Relaxed structures from a DFT study of S on As's site at the As core of the perfect 60° dislocation in GaAs (F-43m)

They can include metastable forms and reference structures, such as a clean host or a free molecule. Learned potentials proposed many of the starting structures, and made any amorphous part.

The host after the guest has left (288 As and 288 Ga atoms), relaxed in r2SCAN:
576
Lattice="18.9511 -19.7375 -0.8986 22.6495 19.7375 0.508 0 0 16.0337" pbc="T T T"
As 24.839 -0.442 -0.219
As 23.031 -3.721 0.037
Ga 18.342 -2.891 0.042
Ga 25.333 -2.878 0.028
As 20.641 -16.874 0.182
Ga 23.03 -16.047 0.177
As 23.196 -13.578 0.224
As 25.614 -10.289 0.236
Ga 20.936 -9.465 0.231
As 20.885 -7.005 0.186
As 27.961 -6.92 0.208
Ga 23.191 -6.184 0.158
As 16.099 -3.752 0.159
As 30.341 -3.438 0.189
Ga 16.128 -16.035 0.253
As 16.279 -13.581 0.325
Ga 18.587 -12.75 0.262
Ga 25.56 -12.783 0.253
As 18.631 -10.297 0.28
Ga 27.954 -9.436 0.263
Ga 16.269 -6.191 0.264
Ga 30.303 -5.995 0.27
Ga 14.066 -9.454 0.412
As 14.001 -7.026 0.445
As 11.784 -10.269 0.523
Ga 11.604 -2.962 0.518
Ga 32.874 -2.738 0.485
As 11.044 -0.594 0.577
As 40.373 -0.444 0.621
As 7.159 -7.075 0.696
Ga 9.45 -6.316 0.672
As 33.504 -0.316 0.726
Ga 35.913 0.45 0.677
As 9.414 -3.917 0.839
Ga 5.084 -2.905 0.826
As 36.464 2.874 0.826
As 5.458 -0.467 0.9
Ga 1.121 0.441 0.971
Ga 32.146 3.974 0.998
Ga 34.447 7.059 0.959
As 29.91 3.112 1.134
As 32.137 6.364 1.052
Ga 29.821 10.26 1.145
Ga 7.803 0.302 1.204
As 8.802 2.658 1.157
Ga 27.566 7.065 1.226
As 27.525 9.483 1.241
Ga 11.383 3.433 1.272
As 11.317 5.992 1.251
As 25.319 6.178 1.342
Ga 13.661 6.915 1.326
As 13.658 9.438 1.271
Ga 16.003 10.265 1.341
Ga 22.967 10.263 1.335
As 16.055 12.754 1.344
Ga 25.302 13.557 1.314
Ga 25.453 3.734 1.404
As 18.417 6.145 1.402
Ga 20.719 6.971 1.394
As 20.665 9.432 1.364
As 23.003 12.718 1.359
Ga 18.412 13.55 1.38
As 18.595 16.016 1.436
As 25.434 16.006 1.376
Ga 20.961 16.854 1.432
As 16.282 2.829 1.463
As 23.22 2.85 1.501
Ga 18.578 3.678 1.49
As 14.464 -0.534 1.581
Ga 16.704 0.377 1.705
Ga 23.637 0.413 1.74
As 21.386 -0.452 1.768
As 28.284 -0.36 1.776
Ga 21.808 -2.893 2.011
As 19.533 -3.726 2.062
As 26.614 -3.662 2.075
Ga 28.956 -2.773 2.125
Ga 30.275 0.908 2.062
As 17.203 -16.886 2.245
Ga 19.542 -16.034 2.2
Ga 22.048 -12.749 2.231
As 22.102 -10.283 2.234
Ga 24.431 -9.465 2.23
As 24.398 -6.988 2.176
Ga 19.708 -6.18 2.183
Ga 26.722 -6.142 2.193
Ga 14.94 -2.915 2.153
As 19.717 -13.576 2.256
Ga 15.184 -12.721 2.344
As 29.118 -10.297 2.284
Ga 17.49 -9.463 2.289
As 17.428 -7.019 2.258
As 31.478 -6.885 2.306
As 15.201 -10.286 2.39
Ga 33.854 -6.121 2.446
Ga 10.639 -9.494 2.549
Ga 12.86 -6.205 2.471
As 12.729 -3.776 2.501
As 34.01 -3.636 2.496
As 10.61 -7.089 2.627
Ga 36.443 -2.861 2.555
As 36.966 -0.43 2.672
Ga 39.347 0.421 2.658
As 6.059 -3.903 2.785
Ga 32.577 0.735 2.776
Ga 8.293 -3.063 2.877
Ga 4.454 0.418 2.904
Ga 35.468 3.8 2.852
As 35.542 6.224 2.941
As 2.133 -0.433 2.981
As 33.178 3.091 2.971
As 5.206 2.811 3.073
Ga 7.684 3.596 3.123
Ga 31.003 7.123 3.081
As 30.969 9.526 3.14
Ga 28.767 3.906 3.156
As 7.769 6.096 3.166
As 28.725 6.314 3.216
Ga 10.142 6.924 3.211
Ga 28.692 13.429 3.224
As 12.741 2.778 3.322
As 24.101 9.431 3.333
Ga 12.496 10.323 3.254
Ga 26.38 10.267 3.26
As 26.389 12.692 3.301
As 26.606 2.911 3.417
Ga 15.054 3.674 3.419
As 21.885 6.146 3.406
As 14.913 6.152 3.354
Ga 17.235 6.978 3.392
Ga 24.161 6.987 3.351
As 17.188 9.452 3.355
Ga 19.513 10.261 3.369
As 19.559 12.726 3.383
Ga 21.883 13.55 3.373
As 22.051 16.009 3.43
Ga 24.373 16.861 3.393
As 7.875 -0.656 3.525
As 19.78 2.847 3.525
Ga 22.049 3.692 3.491
Ga 13.431 0.357 3.553
Ga 20.187 0.4 3.731
Ga 27.052 0.495 3.727
As 17.933 -0.45 3.766
As 24.835 -0.439 3.791
As 23.027 -3.718 4.044
Ga 18.355 -2.885 4.048
Ga 25.33 -2.876 4.036
As 20.652 -16.872 4.197
Ga 23.039 -16.048 4.17
As 23.201 -13.579 4.231
As 25.615 -10.285 4.245
Ga 20.936 -9.464 4.237
As 20.883 -7.003 4.192
As 27.962 -6.921 4.222
Ga 23.189 -6.181 4.166
As 16.118 -3.756 4.157
As 30.34 -3.436 4.199
Ga 16.127 -16.032 4.263
As 16.279 -13.577 4.332
Ga 25.565 -12.777 4.259
Ga 18.586 -12.746 4.268
As 18.63 -10.292 4.285
Ga 27.958 -9.439 4.282
Ga 16.28 -6.194 4.265
Ga 30.303 -5.993 4.282
Ga 14.07 -9.461 4.408
As 14.014 -7.037 4.434
As 11.784 -10.268 4.528
Ga 32.875 -2.737 4.495
Ga 9.478 -6.296 4.645
Ga 11.652 -2.933 4.56
As 11.46 -0.489 4.581
As 7.171 -7.029 4.722
As 5.647 -0.647 4.714
As 40.416 -0.44 4.659
As 33.505 -0.315 4.736
Ga 35.913 0.451 4.689
As 9.462 -3.886 4.778
Ga 5.057 -3.021 4.795
As 36.464 2.875 4.836
Ga 1.184 0.435 5.035
Ga 32.144 3.976 5.007
Ga 34.446 7.062 4.967
Ga 9.326 0.481 5.085
As 9.033 2.9 5.129
As 29.908 3.114 5.142
As 32.136 6.365 5.061
Ga 11.46 3.679 5.247
As 11.364 6.15 5.234
Ga 27.571 7.078 5.239
Ga 29.826 10.296 5.168
Ga 13.707 6.976 5.337
As 13.682 9.48 5.283
As 27.532 9.5 5.253
Ga 22.965 10.256 5.347
Ga 25.297 13.526 5.323
Ga 25.453 3.74 5.416
As 18.418 6.153 5.415
As 25.323 6.185 5.353
Ga 20.719 6.974 5.407
As 20.664 9.432 5.375
Ga 16.021 10.288 5.354
As 22.998 12.707 5.369
As 16.069 12.771 5.357
Ga 18.425 13.56 5.395
As 25.41 15.967 5.383
As 16.295 2.832 5.475
As 23.221 2.854 5.513
Ga 18.583 3.691 5.507
As 18.613 16.024 5.454
Ga 20.982 16.86 5.458
As 14.634 -0.518 5.652
As 21.38 -0.449 5.787
As 28.281 -0.359 5.784
Ga 16.82 0.403 5.783
Ga 23.632 0.415 5.753
Ga 21.808 -2.89 6.022
As 19.535 -3.726 6.072
As 26.611 -3.66 6.084
Ga 28.953 -2.772 6.133
Ga 30.272 0.909 6.068
Ga 19.544 -16.026 6.207
Ga 22.049 -12.749 6.236
As 22.101 -10.283 6.242
Ga 24.43 -9.464 6.24
As 24.396 -6.987 6.185
Ga 19.707 -6.179 6.19
Ga 26.72 -6.141 6.204
Ga 14.981 -2.918 6.162
As 17.205 -16.881 6.253
As 19.716 -13.57 6.263
As 29.127 -10.302 6.308
Ga 17.489 -9.46 6.296
As 17.428 -7.017 6.268
As 31.48 -6.882 6.317
Ga 15.183 -12.717 6.351
As 15.2 -10.283 6.395
Ga 12.882 -6.245 6.464
Ga 33.856 -6.119 6.458
As 12.783 -3.829 6.49
As 34.012 -3.634 6.506
Ga 10.637 -9.484 6.55
As 10.61 -7.077 6.621
Ga 36.445 -2.858 6.565
Ga 6.077 -6.192 6.749
As 36.967 -0.426 6.682
Ga 12.592 0.22 6.733
Ga 39.348 0.423 6.668
As 6.152 -3.755 6.815
Ga 8.457 -3.028 6.833
Ga 32.573 0.736 6.782
As 2.404 -0.447 6.944
Ga 4.869 0.404 6.94
Ga 35.466 3.803 6.859
As 35.541 6.226 6.948
As 5.294 2.843 7.035
As 33.177 3.091 6.978
Ga 7.743 3.615 7.134
Ga 31.003 7.124 7.088
As 30.971 9.526 7.149
As 9.134 -0.685 7.223
As 12.617 2.713 7.212
Ga 28.766 3.907 7.165
As 7.793 6.109 7.162
As 28.725 6.315 7.226
Ga 10.166 6.914 7.249
As 24.118 9.451 7.343
Ga 12.499 10.327 7.269
Ga 26.399 10.303 7.273
As 26.428 12.74 7.316
As 26.605 2.911 7.427
Ga 14.983 3.568 7.424
As 14.878 6.083 7.361
As 21.891 6.154 7.416
Ga 17.203 6.942 7.407
Ga 24.168 7.002 7.362
As 17.178 9.428 7.366
Ga 19.505 10.251 7.381
As 19.566 12.721 7.395
Ga 21.895 13.552 7.387
As 22.093 16.014 7.444
Ga 24.435 16.871 7.417
As 19.782 2.847 7.538
Ga 22.05 3.698 7.503
Ga 27.05 0.495 7.736
As 17.962 -0.453 7.832
As 24.833 -0.439 7.803
Ga 20.204 0.402 7.772
Ga 25.328 -2.876 8.047
As 23.026 -3.718 8.056
Ga 18.351 -2.896 8.061
As 20.681 -16.876 8.182
Ga 23.071 -16.066 8.165
As 23.212 -13.59 8.224
Ga 20.934 -9.461 8.245
As 20.88 -7.001 8.202
As 27.961 -6.922 8.231
Ga 23.187 -6.182 8.175
As 16.115 -3.759 8.194
As 30.338 -3.437 8.207
Ga 16.125 -16.025 8.267
As 16.276 -13.572 8.34
Ga 25.572 -12.783 8.262
Ga 18.584 -12.741 8.275
As 18.627 -10.288 8.294
As 25.617 -10.289 8.251
Ga 27.959 -9.439 8.294
Ga 16.28 -6.19 8.277
Ga 30.302 -5.994 8.291
Ga 14.072 -9.466 8.419
As 14.018 -7.047 8.449
As 11.782 -10.263 8.532
Ga 11.693 -3.002 8.525
Ga 32.871 -2.737 8.502
As 11.248 -0.615 8.525
As 40.477 -0.443 8.627
As 7.165 -7.037 8.729
Ga 9.474 -6.33 8.66
As 33.499 -0.315 8.742
Ga 35.905 0.455 8.692
As 9.482 -3.942 8.788
As 36.462 2.879 8.842
Ga 5.173 -2.878 8.864
As 5.768 -0.465 9.027
Ga 1.286 0.42 8.973
Ga 32.144 3.976 9.014
Ga 34.445 7.066 8.973
As 29.909 3.113 9.149
As 32.136 6.365 9.068
Ga 8.175 0.372 9.167
As 8.849 2.764 9.18
Ga 27.568 7.076 9.248
Ga 29.818 10.291 9.172
Ga 11.388 3.413 9.259
As 11.333 5.981 9.258
Ga 13.663 6.909 9.338
As 13.663 9.435 9.289
As 27.528 9.496 9.262
Ga 25.327 13.576 9.337
Ga 25.452 3.739 9.425
As 18.404 6.127 9.422
As 25.321 6.184 9.362
Ga 20.708 6.965 9.414
As 20.668 9.43 9.384
Ga 16.005 10.264 9.359
Ga 22.971 10.269 9.355
As 23.024 12.727 9.38
As 16.063 12.755 9.363
Ga 18.421 13.553 9.4
As 25.501 16.029 9.41
As 16.241 2.78 9.484
As 23.221 2.852 9.523
Ga 18.539 3.653 9.507
As 18.62 16.02 9.456
Ga 20.996 16.862 9.454
As 14.427 -0.647 9.554
As 21.392 -0.452 9.813
As 28.282 -0.36 9.791
Ga 16.619 0.309 9.757
Ga 23.64 0.415 9.772
Ga 21.807 -2.895 10.036
As 19.532 -3.727 10.089
As 26.611 -3.663 10.092
Ga 28.953 -2.774 10.142
Ga 30.273 0.908 10.076
As 17.212 -16.883 10.247
Ga 19.555 -16.034 10.198
Ga 22.053 -12.755 10.234
As 22.101 -10.287 10.244
Ga 24.431 -9.469 10.247
As 24.396 -6.991 10.192
Ga 19.705 -6.18 10.205
Ga 26.719 -6.143 10.212
Ga 14.973 -2.91 10.22
As 19.72 -13.575 10.262
As 29.124 -10.331 10.309
Ga 17.487 -9.46 10.308
As 17.425 -7.018 10.282
As 31.477 -6.895 10.322
Ga 15.183 -12.716 10.362
As 15.198 -10.283 10.41
Ga 12.87 -6.261 10.478
Ga 33.851 -6.127 10.461
As 12.777 -3.86 10.505
As 34.01 -3.639 10.508
Ga 10.635 -9.501 10.564
As 10.605 -7.103 10.638
Ga 36.443 -2.861 10.561
Ga 39.365 0.422 10.632
As 36.977 -0.43 10.667
Ga 6.073 -6.21 10.758
Ga 8.465 -3.079 10.845
Ga 32.573 0.736 10.79
As 6.162 -3.779 10.853
Ga 35.466 3.807 10.866
As 2.282 -0.429 11.01
Ga 4.662 0.428 11.013
As 33.179 3.09 10.985
As 35.539 6.231 10.957
As 5.219 2.851 11.091
Ga 31 7.12 11.095
As 9.058 -0.718 11.196
Ga 7.662 3.621 11.172
Ga 28.767 3.903 11.172
As 7.77 6.107 11.183
As 28.724 6.31 11.233
Ga 10.155 6.873 11.242
As 30.965 9.521 11.154
As 12.676 2.649 11.311
Ga 12.492 10.308 11.272
Ga 26.393 10.3 11.281
As 26.424 12.736 11.327
As 26.607 2.908 11.434
Ga 14.981 3.609 11.432
As 14.881 6.102 11.369
As 21.884 6.148 11.423
Ga 17.206 6.948 11.41
Ga 24.162 6.998 11.369
As 17.179 9.43 11.372
As 24.113 9.448 11.352
Ga 19.506 10.253 11.387
As 19.566 12.721 11.401
Ga 21.894 13.555 11.392
As 22.088 16.015 11.45
Ga 24.425 16.877 11.426
Ga 13.199 0.151 11.466
As 19.764 2.839 11.539
Ga 22.037 3.69 11.507
Ga 27.058 0.494 11.747
As 17.901 -0.466 11.798
As 24.842 -0.441 11.813
Ga 20.158 0.393 11.766
As 23.029 -3.722 12.065
Ga 18.344 -2.893 12.08
Ga 25.331 -2.878 12.055
As 20.644 -16.871 12.201
Ga 23.024 -16.029 12.194
As 23.195 -13.567 12.245
As 20.882 -7.008 12.211
As 27.962 -6.931 12.236
Ga 23.188 -6.186 12.184
As 16.115 -3.781 12.211
As 30.34 -3.441 12.213
Ga 16.132 -16.032 12.27
As 16.279 -13.577 12.347
Ga 25.563 -12.781 12.283
Ga 18.588 -12.748 12.28
As 18.628 -10.294 12.302
As 25.614 -10.289 12.263
Ga 20.935 -9.469 12.252
Ga 27.96 -9.453 12.296
Ga 16.273 -6.209 12.299
Ga 30.301 -6 12.295
Ga 14.067 -9.468 12.437
As 14.005 -7.048 12.47
Ga 11.645 -3.013 12.513
Ga 32.873 -2.739 12.506
As 11.159 -0.631 12.497
As 11.778 -10.266 12.551
As 40.391 -0.442 12.64
As 7.159 -7.052 12.739
Ga 9.468 -6.351 12.675
As 33.509 -0.318 12.743
Ga 35.917 0.452 12.686
As 9.459 -3.967 12.821
As 36.467 2.877 12.845
Ga 5.152 -2.87 12.876
As 5.697 -0.455 13.027
Ga 1.147 0.439 12.99
Ga 32.146 3.972 13.021
Ga 34.445 7.064 12.987
As 32.137 6.36 13.073
Ga 8.135 0.325 13.188
As 8.829 2.733 13.179
As 29.911 3.109 13.158
Ga 29.814 10.279 13.179
Ga 11.372 3.43 13.271
As 11.323 5.985 13.27
Ga 13.657 6.907 13.348
Ga 27.566 7.07 13.254
As 13.658 9.432 13.297
As 27.523 9.489 13.269
Ga 25.321 13.574 13.345
Ga 25.451 3.735 13.43
As 18.406 6.135 13.429
As 25.319 6.18 13.368
Ga 20.71 6.968 13.422
As 20.666 9.431 13.391
Ga 16.001 10.26 13.366
Ga 22.969 10.269 13.363
As 23.018 12.726 13.387
As 16.057 12.751 13.369
Ga 18.413 13.549 13.405
As 25.487 16.025 13.417
As 16.251 2.814 13.49
As 23.218 2.849 13.525
Ga 18.553 3.666 13.517
As 18.602 16.016 13.459
Ga 20.971 16.856 13.455
As 14.413 -0.557 13.673
Ga 16.657 0.363 13.748
As 21.381 -0.456 13.8
As 28.289 -0.361 13.801
Ga 23.632 0.412 13.77
Ga 21.808 -2.896 14.042
As 19.534 -3.732 14.095
As 26.615 -3.663 14.099
Ga 28.957 -2.775 14.149
Ga 30.282 0.904 14.081
Ga 19.539 -16.029 14.218
As 24.398 -6.99 14.201
Ga 19.707 -6.185 14.211
Ga 26.721 -6.142 14.215
Ga 14.923 -2.932 14.18
As 17.2 -16.885 14.263
As 19.714 -13.573 14.277
Ga 22.046 -12.748 14.256
As 22.1 -10.283 14.259
As 29.12 -10.333 14.319
Ga 17.49 -9.468 14.32
Ga 24.43 -9.466 14.257
As 17.427 -7.026 14.296
As 31.474 -6.896 14.33
Ga 15.186 -12.72 14.373
As 15.198 -10.285 14.424
Ga 12.857 -6.238 14.492
Ga 33.848 -6.128 14.468
As 12.722 -3.824 14.524
As 34.004 -3.64 14.517
Ga 10.633 -9.491 14.582
Ga 36.434 -2.863 14.57
As 10.594 -7.087 14.668
As 36.95 -0.43 14.685
Ga 39.323 0.424 14.657
Ga 6.062 -6.218 14.76
Ga 32.585 0.734 14.795
As 6.139 -3.789 14.857
Ga 8.436 -3.074 14.866
Ga 4.516 0.441 14.935
Ga 35.471 3.799 14.874
As 2.173 -0.427 14.989
As 33.181 3.09 14.994
As 35.543 6.223 14.965
As 5.187 2.841 15.091
Ga 31.003 7.111 15.1
Ga 7.652 3.583 15.18
Ga 28.767 3.9 15.179
As 7.764 6.083 15.195
As 28.724 6.306 15.239
As 30.97 9.51 15.156
As 8.948 -0.705 15.305
As 12.666 2.693 15.332
Ga 10.143 6.87 15.254
Ga 12.488 10.308 15.279
Ga 26.392 10.293 15.288
As 26.415 12.728 15.333
As 26.606 2.907 15.44
As 14.881 6.106 15.38
As 21.888 6.149 15.429
Ga 17.209 6.952 15.42
Ga 24.165 6.996 15.375
As 17.176 9.431 15.38
As 24.111 9.445 15.359
Ga 19.503 10.251 15.394
As 19.556 12.718 15.407
Ga 21.881 13.55 15.396
Ga 24.384 16.871 15.417
Ga 13.069 0.218 15.545
As 19.779 2.844 15.544
Ga 14.997 3.617 15.452
Ga 22.049 3.692 15.513
As 22.059 16.008 15.451
As 17.919 -0.457 15.785
Ga 20.177 0.398 15.759
Ga 27.056 0.492 15.751
